Relaxed surfaces of Ag2ZnSnTeS3 (Cm)

Miller indices refer to the conventional cell with roughly a = 8.3 Å, b = 8.0 Å, c = 7.4 Å, beta = 123.9°. A slab's termination, or an adsorbate's site, needn't be the most stable one. Unless it was free, the lattice is the bulk crystal's, which may come from another functional.

A (130) slab (10 Ag, 15 S, 5 Sn, 5 Te and 5 Zn atoms), relaxed in r2SCAN+rVV10 with the first 15 atoms held:
40
Lattice="7.4037 0 0 -0.7284 10.8878 0 0 0 26.2011" pbc="T T F"
Te 0.793 3.887 11.07
Ag 6.676 10.32 11.072
S 2.343 0.108 11.734
Sn 0.627 6.434 12.045
S 2.828 7.37 12.403
Ag 2.226 2.347 12.94
S 4.568 3.291 12.899
Zn 2.695 9.544 13.235
Ag 4.451 5.764 13.495
Te 5.244 10.218 13.493
S 6.793 6.44 14.156
Sn 5.805 1.878 14.467
S 0.603 2.814 14.825
S 1.615 9.623 15.321
Ag 6.676 8.678 15.363
S 0.764 5.68 7.257
Sn 6.467 3.936 7.663
S 2.44 1.539 7.899
Te 3.104 8.612 8.288
Ag 0.203 1.334 8.637
Ag 2.247 4.017 8.606
Zn 0.885 7.353 8.732
S 4.658 4.718 9.292
Sn 3.471 0.125 9.546
S 5.7 1.058 10.04
Ag 4.288 7.051 10.295
S 6.829 7.825 10.428
Zn 5.57 3.277 10.829
Zn 0.367 4.983 15.813
Te 2.944 5.721 15.994
Ag 2.071 1.179 16.075
S 4.693 1.731 16.628
Sn 2.705 8.284 16.993
Ag 4.885 4.285 17.14
Zn 6.203 0.18 17.465
S 5.021 8.852 17.489
S 7.062 4.929 17.934
Ag -0.369 7.313 18.08
Te 1.113 0.486 18.613
S 1.196 9.052 18.895

A (31-1) slab (10 Ag, 15 S, 5 Sn, 5 Te and 5 Zn atoms), relaxed in r2SCAN+rVV10 with the first 16 atoms held:
40
Lattice="7.3105 0 0 1.1039 10.6836 0 0 0 26.7576" pbc="T T F"
S 3.58 3.636 11.187
Ag 6.093 3.341 11.265
S 5.453 7.626 11.678
Sn 7.73 6.813 12.057
Te 5.943 0.691 12.2
Ag 2.331 10.427 12.741
S 7.55 4.54 12.944
Zn 2.406 3.666 13.201
S 1.514 8.225 13.687
Ag 4.027 7.93 13.765
S 2.283 1.531 14.178
Sn 4.56 0.718 14.557
Te 3.877 5.28 14.701
Ag 6.471 4.332 15.241
S 5.484 9.129 15.445
Zn 7.651 8.254 15.701
Te 4.094 3.448 7.25
S 5.223 5.459 7.99
Ag 5.37 1.373 8.273
S 6.614 9.687 8.464
Zn 7.24 4.924 8.888
S 7.562 2.708 9.083
Ag 1.479 9.852 9.449
Sn 2.626 2.235 9.504
Te 1.607 6.773 9.579
Ag 4.247 5.937 10.322
S 3.518 10.649 10.426
Zn 5.705 9.678 10.517
S 5.647 2.111 16.23
Ag 0.965 1.783 16.372
S 7.687 6.077 16.606
Sn 2.658 5.255 17.157
Te 1.683 9.839 17.282
Ag 4.221 8.866 17.847
Zn 4.081 1.805 17.87
S 2.223 3.09 18.134
Ag 5.912 6.472 18.127
S 3.676 6.564 18.889
Sn 7.044 9.025 19.214
S 4.17 0.048 19.262

A (011) slab (10 Ag, 15 S, 5 Sn, 5 Te and 5 Zn atoms), relaxed in r2SCAN+rVV10 with the first 14 atoms held:
40
Lattice="8.1095 0 0 -4.0629 9.9424 0 0 0 26.2336" pbc="T T F"
S 4.007 2.629 11.497
Ag -0.01 5.65 11.606
Te 0.132 2.844 11.768
Ag 4.045 5.1 12.044
Zn 2.127 8.662 12.832
Sn -2.064 8.724 12.909
S -2.021 6.278 13
S 2.034 6.317 12.969
S 3.999 9.526 13.919
Ag 4.045 2.606 14.028
Te 0.124 9.742 14.19
Ag -0.01 2.055 14.466
Zn -1.928 5.618 15.254
Sn 1.99 5.679 15.331
Sn 2.014 4.679 7.434
Ag 0.059 2.032 7.953
S 2.379 2.205 8.072
S 5.865 2.41 8.185
Zn 6.197 4.657 8.692
S 0.087 5.637 8.966
Te 3.997 5.822 9.209
Ag -0.15 7.903 9.772
Ag 4.047 8.423 9.818
Zn 2.156 1.846 10.312
Sn 6.039 1.763 10.532
S 1.88 9.275 10.581
S -1.957 9.413 10.558
S 6.103 3.312 15.343
S 1.996 3.239 15.437
S -0.054 6.713 16.203
Ag -3.829 9.416 16.418
Te 4.181 6.562 16.793
Ag -0.367 9.382 16.837
S 6.029 0.085 17.393
Sn 5.886 2.466 17.684
Zn 2.059 2.389 17.755
S 1.829 0.132 18.095
Ag -0.088 5.283 18.072
S 3.916 3.418 18.636
Te -0.089 3.06 19.359

A (20-3) slab (10 Ag, 15 S, 5 Sn, 5 Te and 5 Zn atoms), relaxed in r2SCAN+rVV10 with the first 16 atoms held:
40
Lattice="7.7809 0 0 -3.8904 10.1951 0 0 0 25.426" pbc="T T F"
S 3.89 2.526 10.646
Zn 3.89 0.195 10.68
Sn 0 0.147 10.841
Te 0 2.879 10.813
S -1.97 6.274 12.123
S 1.97 6.274 12.123
Ag 2.297 3.75 12.186
Ag 5.484 3.75 12.186
Zn 3.89 7.168 13.142
S 3.89 9.499 13.108
Sn 0 7.12 13.303
Te 0 9.852 13.274
Ag 1.594 0.528 14.648
Ag 6.187 0.528 14.648
S 1.92 3.052 14.585
S 5.861 3.052 14.585
S 1.945 2.842 7.029
S 5.836 2.842 7.029
S 0 5.963 7.913
Ag 1.917 0.761 8.1
Ag 5.863 0.761 8.1
Zn 0 3.673 8.136
Sn 3.89 3.532 8.355
Te 3.89 6.242 8.46
Ag -1.436 6.404 9.74
Ag 1.436 6.404 9.74
S -1.918 9.305 9.771
S 1.918 9.305 9.771
S 0 6.186 15.536
Te 3.89 6.664 15.742
Zn 0 3.738 15.761
Sn 3.89 3.9 15.793
Ag -1.477 7.921 16.465
Ag 1.477 7.921 16.465
S -1.962 10.176 17.135
S 1.962 10.176 17.135
Zn 3.89 1.045 17.517
S 3.89 3.223 18.073
Te 0 3.448 18.289
Sn 0 0.621 18.789

A (021) slab (8 Ag, 12 S, 4 Sn, 4 Te and 4 Zn atoms), relaxed in r2SCAN+rVV10 with the first 16 atoms held:
32
Lattice="7.3105 0 0 0.0091 8.1095 0 0 0 25.3889" pbc="T T F"
Ag 1.227 4.055 10.494
Zn 4.472 1.915 10.653
Sn 4.56 6.106 10.706
Ag 0.848 0.001 11.089
S 5.645 0.041 11.392
S 2.305 2.01 11.559
Te 5.943 3.916 11.576
S 2.283 6.065 11.601
Ag 6.462 0.003 13.788
Zn 2.406 5.972 13.947
Sn 2.485 2.053 13.999
Ag 6.093 4.058 14.383
S 3.58 4.098 14.686
S 0.208 2.012 14.895
S 0.24 6.067 14.853
Te 3.877 7.973 14.87
Sn 6.478 2.183 6.808
Ag 3.282 0.034 7.96
S 0.533 4.039 7.96
Zn 6.775 5.99 8.011
Ag 2.927 3.995 8.08
Te 0.63 0.105 8.186
S 4.478 6.005 8.257
S 4.471 2.12 8.361
Ag 4.291 3.918 17.193
Zn 0.278 1.817 17.278
Sn 0.311 6.084 17.325
Ag 3.935 0.025 17.658
S 5.422 1.916 17.967
S 5.321 6.026 18.033
S 1.455 8.07 18.097
Te 1.646 3.877 18.312

A (20-3) slab (20 Ag, 30 S, 10 Sn, 10 Te and 10 Zn atoms), relaxed in r2SCAN+rVV10 with the first 24 atoms held:
80
Lattice="10.9122 0 0 -5.364 14.5392 0 0 0 26.7366" pbc="T T F"
S 8.638 5.032 11.957
Zn 6.461 5.863 11.991
S 0.5 12.301 11.957
Zn -1.677 13.132 11.991
Te 7.581 1.271 12.123
Te -0.557 8.541 12.123
Sn 5.029 2.245 12.152
Sn -3.11 9.515 12.152
S 0.543 1.901 13.434
S 1.912 5.49 13.434
S 3.317 9.171 13.434
S 4.686 12.759 13.434
Ag 9.214 3.107 13.497
Ag -0.562 6.084 13.497
Ag 1.076 10.376 13.497
Ag 2.212 13.354 13.497
S 4.241 2.546 14.419
S 7.015 9.815 14.419
Zn 2.064 3.377 14.452
Zn 4.838 10.646 14.452
Te 5.958 6.055 14.585
Sn 3.405 7.029 14.613
Te -2.18 13.324 14.585
Sn -4.733 14.298 14.613
Te -3.046 13.435 6.95
Sn 5.264 13.256 7.941
S -1.35 6.768 8.339
S 8.27 3.079 8.358
S -0.108 10.412 8.435
S 1.349 14.073 8.444
Ag -1.163 14.377 8.675
Ag -2.246 11.613 8.765
S 2.266 7.541 9.252
Ag 6.318 3.844 9.415
Ag 7.63 7.516 9.413
Te 3.796 10.763 9.365
Zn 8.144 1.023 9.548
Te 1.275 3.936 9.488
Zn 0.078 8.316 9.467
Sn 1.296 11.964 9.639
Sn -1.323 4.699 9.664
S 10.36 0.291 9.836
S 3.546 0.702 10.968
Ag 1.196 1.68 10.981
S -3.276 11.677 11.043
Ag 5.187 12.554 10.955
S 4.768 4.464 11.073
Ag 2.199 5.985 11.051
S 6.099 8.056 11.105
Ag 3.22 8.63 11.091
S -1.224 6.817 15.768
S 0.246 10.34 15.899
S 1.548 14.035 15.899
S 8.354 3.182 15.968
Ag 7.363 7.941 16.126
Ag -2.305 10.928 16.081
Ag 5.662 3.657 16.236
Ag 4.521 0.727 16.274
Zn 8.604 0.95 16.346
S 2.438 7.205 16.822
Zn 0.285 8.232 16.844
S 10.642 0.03 16.859
Sn -0.858 4.702 16.911
Te 4.256 10.785 17.02
Te 1.589 3.502 17.097
Sn 1.742 11.878 17.123
Ag 6.34 12.386 17.746
Ag 1.901 0.677 17.822
Ag 3.733 5.208 17.836
Ag 4.46 8.108 17.841
S -2.504 11.446 18.549
S 6.771 8.105 18.562
S 4.092 0.685 18.721
S 5.741 4.177 18.678
Zn 7.086 5.888 18.724
Zn -0.875 13.072 18.899
S -1.505 5.563 19.219
Te -0.327 7.721 19.413
S 1.064 11.995 19.374
Sn -2.725 9.505 20.152

A (20-3) slab (32 Ag, 48 S, 16 Sn, 16 Te and 16 Zn atoms), relaxed in r2SCAN+rVV10 with the first 24 atoms held:
128
Lattice="10.9122 0 0 -5.364 14.5392 0 0 0 34.1214" pbc="T T F"
S 8.427 3.004 15.895
S -1.08 6.685 15.895
S 0.289 10.273 15.895
S 1.694 13.955 15.895
Ag 4.816 0.621 15.959
Ag 5.953 3.598 15.959
Ag 7.59 7.89 15.959
Ag -2.186 10.868 15.959
S 10.756 0.06 16.88
Zn 8.579 0.89 16.914
S 2.618 7.329 16.88
Zn 0.441 8.16 16.914
Te 1.561 3.568 17.046
Te 4.335 10.838 17.046
Sn -0.992 4.543 17.075
Sn 1.782 11.812 17.075
S 4.03 0.518 18.357
Ag 1.555 1.112 18.42
S 5.435 4.199 18.357
Ag 3.193 5.404 18.42
S 6.804 7.787 18.357
Ag 4.329 8.382 18.42
S -2.703 11.468 18.357
Ag 5.967 12.674 18.42
Te -3.135 13.465 7.005
Sn 5.215 13.261 8.063
S -1.409 6.81 8.243
S 8.211 3.052 8.335
S -0.184 10.446 8.331
S 1.29 14.127 8.428
Ag -1.222 14.406 8.716
Ag -2.313 11.622 8.796
S 2.262 7.683 9.311
Zn 0.037 8.347 9.346
Te 3.752 10.748 9.31
Ag 6.275 3.821 9.432
Ag 7.6 7.543 9.405
Te 1.278 3.991 9.45
Sn -1.328 4.71 9.524
Sn 1.251 11.973 9.527
Zn 8.06 1.046 9.627
S 10.265 0.283 9.943
S 3.453 0.715 11.002
Ag 1.107 1.77 10.983
Ag 5.11 12.504 11.014
S 4.696 4.472 11.061
Ag 2.109 6.055 11.074
S 6.048 8.076 11.098
S -3.33 11.676 11.076
Ag 3.096 8.732 11.231
S 8.604 5.062 11.779
S 0.477 12.28 11.839
Zn 6.388 5.879 11.961
Te -0.605 8.527 12.019
Zn -1.708 13.135 12
Te 7.479 1.333 12.211
Sn 4.93 2.271 12.169
Sn -3.152 9.502 12.166
S 0.469 1.948 13.442
Ag 9.148 3.242 13.448
Ag -0.676 6.097 13.447
Ag 0.949 10.374 13.443
Ag 2.098 13.351 13.445
S 1.866 5.508 13.462
S 4.604 12.772 13.472
S 3.283 9.242 13.569
S 4.184 2.562 14.458
Zn 2.013 3.365 14.451
S 7.01 9.817 14.452
Zn 4.879 10.705 14.481
Te 5.975 6.045 14.591
Sn 3.416 7.017 14.615
Te -2.204 13.335 14.604
Sn -4.76 14.328 14.58
S 0.962 12.026 19.347
S -1.765 4.861 19.354
Zn 6.971 5.664 19.36
Zn -1.176 12.949 19.373
Te 8.064 1.118 19.49
Sn 5.502 2.063 19.55
Te -0.086 8.347 19.517
Sn -2.641 9.338 19.579
Ag 2.768 13.127 20.656
S 0.976 1.714 20.791
S 2.33 5.287 20.792
S 3.775 9.013 20.825
S 5.171 12.466 20.804
Ag 9.655 2.943 20.92
Ag -0.136 5.949 20.992
Ag 1.465 10.113 21.034
S 4.719 2.397 21.822
Zn 2.523 3.165 21.811
Sn 3.903 6.812 21.858
S -3.376 9.58 21.89
Zn 5.364 10.393 21.921
Sn -4.297 14.088 21.909
Te 6.476 5.927 21.966
Te -1.751 13.087 21.969
S 2.083 13.867 23.012
S 8.833 2.901 23.294
Ag 5.139 0.418 23.39
S -0.749 6.591 23.365
S 0.667 10.251 23.444
Ag 6.307 3.552 23.475
Zn 0.996 8.013 23.746
Ag -2 10.737 23.7
Ag 7.813 7.798 23.777
S 3.04 7.087 24.132
S -5.241 14.262 24.139
Zn 8.895 0.756 24.161
Sn 2.407 11.806 24.258
Te 1.945 3.315 24.395
Sn -0.561 4.4 24.54
Te 4.817 10.545 24.538
Ag 4.021 4.928 25.107
Ag 2.137 0.621 25.169
Ag 5.159 7.717 25.208
Ag -3.971 12.288 25.222
S 4.476 0.665 25.811
S 6.078 4.003 25.951
S -1.963 11.294 26.123
Zn -0.604 12.994 26.069
S 7.313 7.753 26.198
Zn 7.725 5.598 26.331
S 1.727 12.673 26.543
Te 8.269 0.291 26.732
S -1.255 4.501 26.785
Sn 5.838 2.013 27.488

A (13-1) slab (10 Ag, 15 S, 5 Sn, 5 Te and 5 Zn atoms), relaxed in r2SCAN+rVV10 with the first 14 atoms held:
40
Lattice="7.3948 0 0 0.7382 10.8993 0 0 0 26.2614" pbc="T T F"
S 0.139 1.628 11.167
Te 6.854 8.572 11.711
Ag 5.175 2.352 11.793
Sn 4.287 9.447 12.046
S 5.315 4.816 12.332
Ag 2.956 5.773 12.347
S 3.508 0.807 12.909
Zn 1.322 1.561 13.197
S 3.096 7.968 13.589
Te 1.678 4.014 14.134
Ag 0.737 8.692 14.216
Sn 6.506 4.888 14.468
S 0.139 0.257 14.754
Ag 5.175 1.214 14.77
S 0.213 2.704 7.473
S 6.44 10.193 7.643
Ag 6.026 4.358 8.079
Sn 7.284 7.935 8.172
S 5.269 6.5 8.832
Zn 4.674 10.816 8.859
Te 3.983 2.485 9.152
Sn 1.32 3.034 9.503
Ag 2.914 7.024 9.587
Ag 7.805 10.456 9.792
S 3.064 9.544 9.929
S 1.297 5.365 10.413
Zn 6.482 6.044 10.777
S 6.546 7.164 15.336
Zn 4.291 7.763 15.662
S 5.15 3.453 15.872
Te 4.378 10.387 16.463
Ag 2.546 4.238 16.773
Sn 1.079 0.392 17.025
S 3.569 6.434 17.452
Zn 6.545 3.786 17.655
Ag 7.376 7.608 17.735
S 1.037 2.611 18.095
Ag 6.204 10.171 18.268
S 1.082 9.662 18.662
Te 5.507 5.864 18.861

A (110) slab (12 Ag, 18 S, 6 Sn, 6 Te and 6 Zn atoms), relaxed in r2SCAN+rVV10 with the first 22 atoms held:
48
Lattice="7.3105 0 0 3.1788 10.4516 0 0 0 29.7342" pbc="T T F"
S 2.305 1.006 11.668
S 7.55 6.232 11.668
Zn 4.472 0.361 12.311
Zn 2.406 5.587 12.311
Te 5.943 2.496 12.856
Te 3.877 7.722 12.856
Ag 1.227 1.922 13.784
Ag 6.471 7.148 13.784
S 2.283 4.181 14.191
S 7.528 9.406 14.191
Sn 4.56 3.648 14.912
Sn 9.805 8.874 14.912
S 0.41 0.442 15.668
S 5.655 5.668 15.668
Ag 2.923 0.22 15.878
Ag 8.167 5.446 15.878
S 4.38 2.076 16.779
S 2.314 7.302 16.779
Zn 6.547 1.431 17.423
Zn 4.481 6.657 17.423
Te 8.018 3.567 17.967
Te 5.952 8.792 17.967
Te 8.786 7.337 7.289
Te 3.78 1.773 7.588
Zn 6.16 10.002 8.263
S 7.61 3.212 8.868
Ag 3.376 6.416 8.892
S 5.378 8.173 9.146
Ag 6.13 1.33 9.187
Sn 7.773 7.685 9.737
Sn 2.404 2.683 9.854
S 3.67 4.656 10.561
S 8.738 9.805 10.552
Ag 6.247 4.214 10.704
Ag 3.963 9.619 10.782
Ag 3.252 3.002 18.94
Ag 8.493 8.101 18.954
S 9.53 10.448 19.242
S 4.466 5.248 19.267
Sn 4.545 10.281 19.966
Sn 6.665 4.431 20.177
Ag 5.019 1.499 20.746
Ag 3.123 6.819 20.674
Zn 6.243 7.75 20.652
S 2.59 1.594 20.933
S 7.981 6.417 20.968
S 4.51 8.596 21.744
S 6.258 3.17 22.056

A (010) slab (6 Ag, 9 S, 3 Sn, 3 Te and 3 Zn atoms), relaxed in r2SCAN+rVV10 with the first 12 atoms held:
24
Lattice="7.4037 0 0 -2.9535 6.7794 0 0 0 26.1211" pbc="T T F"
Ag 2.226 3.391 10.764
S 2.343 0.869 11.09
S 4.568 4.259 11.14
Ag 0.001 0.002 11.467
Sn 3.58 0.109 13.061
S 5.781 1.112 13.061
Zn 5.648 3.439 13.061
Te 0.793 4.161 13.061
Ag 0.001 0.002 14.654
S 2.343 0.869 15.031
S 4.568 4.259 14.981
Ag 2.226 3.391 15.357
S 4.737 4.354 7.121
Ag 2.565 4.162 7.928
Te 6.104 0.726 8.897
Sn 5.662 3.451 9.076
S 0.542 4.462 9.102
Zn 0.871 6.639 9.661
Zn 0.871 6.639 16.46
Sn 5.662 3.451 17.045
S 0.542 4.462 17.019
Te 6.104 0.726 17.224
Ag 2.565 4.162 18.193
S 4.737 4.354 19

A (010) slab (6 Ag, 9 S, 3 Sn, 3 Te and 3 Zn atoms), relaxed in r2SCAN+rVV10 with the first 14 atoms held:
24
Lattice="7.4037 0 0 -2.9535 6.7794 0 0 0 26.1211" pbc="T T F"
S 4.737 4.354 5.871
Ag 2.565 4.162 6.678
Te 6.104 0.726 7.647
Sn 5.662 3.451 7.826
S 0.542 4.462 7.852
Zn 0.871 6.639 8.411
Ag 2.226 3.391 9.514
S 2.343 0.869 9.84
S 4.568 4.259 9.89
Ag 0.001 0.002 10.217
Sn 3.58 0.109 11.811
S 5.781 1.112 11.811
Zn 5.648 3.439 11.811
Te 0.793 4.161 11.811
S 4.615 4.309 13.711
Ag 7.163 0.076 13.75
S 2.313 0.885 13.759
Ag 2.26 3.462 14.088
Zn 0.827 6.72 15.226
Sn 5.667 3.572 15.813
S 0.57 4.517 15.751
Te 5.997 0.841 16.162
Ag 2.59 4.279 16.946
S 4.76 4.567 17.735

A (010) slab with CO added as an adsorbate (6 Ag, 1 C, 1 O, 9 S, 3 Sn, 3 Te and 3 Zn atoms), relaxed in r2SCAN+rVV10 with the first 14 atoms held:
26
Lattice="-2.9535 6.7794 0 -7.4037 0 0 0 0 26.1211" pbc="T T F"
S -2.666 4.354 5.871
Ag -4.838 4.162 6.678
Te -1.3 0.726 7.647
Sn -1.742 3.451 7.826
S -6.861 4.462 7.852
Zn -6.532 6.639 8.411
Ag -5.178 3.391 9.514
S -5.061 0.869 9.84
S -2.835 4.259 9.89
Ag -7.403 0.002 10.217
Sn -3.824 0.109 11.811
S -1.623 1.112 11.811
Zn -1.756 3.439 11.811
Te -6.61 4.161 11.811
Ag -0.241 0.07 13.727
S -5.134 0.894 13.715
S -2.779 4.305 13.72
Ag -5.122 3.452 14.059
Zn -3.904 0.029 15.449
S -6.836 4.505 15.695
Sn -1.719 3.537 15.802
Te -1.481 0.804 16.116
Ag -4.811 4.343 16.895
C -5.008 0.664 17.198
S -2.635 4.561 17.714
O -5.315 1.046 18.209

A (010) slab with CO added as an adsorbate (6 Ag, 1 C, 1 O, 9 S, 3 Sn, 3 Te and 3 Zn atoms), relaxed in r2SCAN+rVV10 with the first 14 atoms held:
26
Lattice="-2.9535 6.7794 0 -7.4037 0 0 0 0 26.1211" pbc="T T F"
S -2.666 4.354 5.871
Ag -4.838 4.162 6.678
Te -1.3 0.726 7.647
Sn -1.742 3.451 7.826
S -6.861 4.462 7.852
Zn -6.532 6.639 8.411
Ag -5.178 3.391 9.514
S -5.061 0.869 9.84
S -2.835 4.259 9.89
Ag -7.403 0.002 10.217
Sn -3.824 0.109 11.811
S -1.623 1.112 11.811
Zn -1.756 3.439 11.811
Te -6.61 4.161 11.811
S -2.883 4.303 13.621
Ag -0.192 0.078 13.731
S -5.036 0.857 13.81
Ag -5.282 3.482 14.16
Zn -6.509 6.618 15.25
Sn -1.82 3.59 15.714
S -6.887 4.483 15.954
Te -1.374 0.87 16.141
Ag -5.008 3.116 17.066
S -3.143 4.639 17.362
C -5.392 1.262 17.881
O -5.471 0.386 18.587
